Relaxed surfaces of HfNb2C2 (R-3m)

Miller indices refer to the conventional cell with roughly a = 3.2 Å, c = 22.7 Å. A slab's termination, or an adsorbate's site, needn't be the most stable one. Unless it was free, the lattice is the bulk crystal's, which may come from another functional.

A (01-18) slab (12 C, 6 Hf and 12 Nb atoms), relaxed in r2SCAN:
30
Lattice="3.1923 0 0 0 10.6063 0 0 0 25.8679" pbc="T T F"
Nb 0 3.697 7.642
C 1.596 5.112 7.636
Hf 0 6.789 8.02
C 1.596 8.457 8.197
Nb 0 9.819 8.576
Nb 1.596 1.674 9.509
C 0 3.206 9.647
Hf 1.596 4.861 9.991
C 0 6.492 10.237
Nb 1.596 7.959 10.465
Nb 0 10.373 11.483
C 1.596 1.268 11.619
Hf 0 2.917 11.937
C 1.596 4.557 12.254
Nb 0 6.056 12.407
Nb 1.596 8.469 13.461
C 0 9.967 13.614
Hf 1.596 1.001 13.931
C 0 2.65 14.249
Nb 1.596 4.151 14.385
Nb 0 6.565 15.403
C 1.596 8.032 15.631
Hf 0 9.663 15.877
C 1.596 0.712 16.22
Nb 0 2.244 16.359
Nb 1.596 4.705 17.291
C 0 6.067 17.671
Hf 1.596 7.735 17.848
Nb 1.596 0.221 18.226
C 0 9.412 18.232

A (0001) slab (4 C, 2 Hf and 4 Nb atoms), relaxed in r2SCAN:
10
Lattice="3.1923 0 0 -1.5961 2.7646 0 0 0 27.776" pbc="T T F"
Nb 0 0 7.565
C 1.596 0.922 8.659
Hf 0 1.843 10.084
C 0 0 11.482
Nb 1.596 0.922 12.641
Nb 0 1.843 15.135
C 0 0 16.294
Hf 1.596 0.922 17.692
C 0 1.843 19.117
Nb 0 0 20.211

A (0 1 -1 11) slab (14 C, 7 Hf and 14 Nb atoms), relaxed in r2SCAN:
35
Lattice="3.1923 0 0 1.5961 12.6846 0 0 0 26.8718" pbc="T T F"
Nb 3.192 3.157 7.64
C 1.596 4.53 7.87
Hf 3.192 6.108 8.52
C 1.596 7.717 8.971
Nb 1.596 0.818 9.24
C 3.192 2.252 9.546
Nb 3.192 9.012 9.534
Hf 1.596 3.864 10.144
C 3.192 5.448 10.658
Nb 1.596 11.266 10.839
Nb 1.596 6.857 11.113
C 1.596 0.056 11.192
Hf 3.192 1.641 11.785
C 1.596 3.21 12.343
Nb 3.192 9.078 12.489
Nb 3.192 4.658 12.719
C 1.596 10.54 12.868
Hf 3.192 12.113 13.436
C 3.192 1.002 14.004
Nb 1.596 6.884 14.153
Nb 1.596 2.464 14.382
C 3.192 8.332 14.529
Hf 1.596 9.901 15.087
C 3.192 11.486 15.68
Nb 3.192 4.685 15.758
Nb 3.192 0.276 16.033
C 1.596 6.094 16.214
Hf 3.192 7.678 16.727
Nb 1.596 2.529 17.338
C 1.596 9.29 17.326
Nb 3.192 10.724 17.632
C 3.192 3.825 17.901
Hf 1.596 5.434 18.351
C 3.192 7.012 19.002
Nb 1.596 8.385 19.232
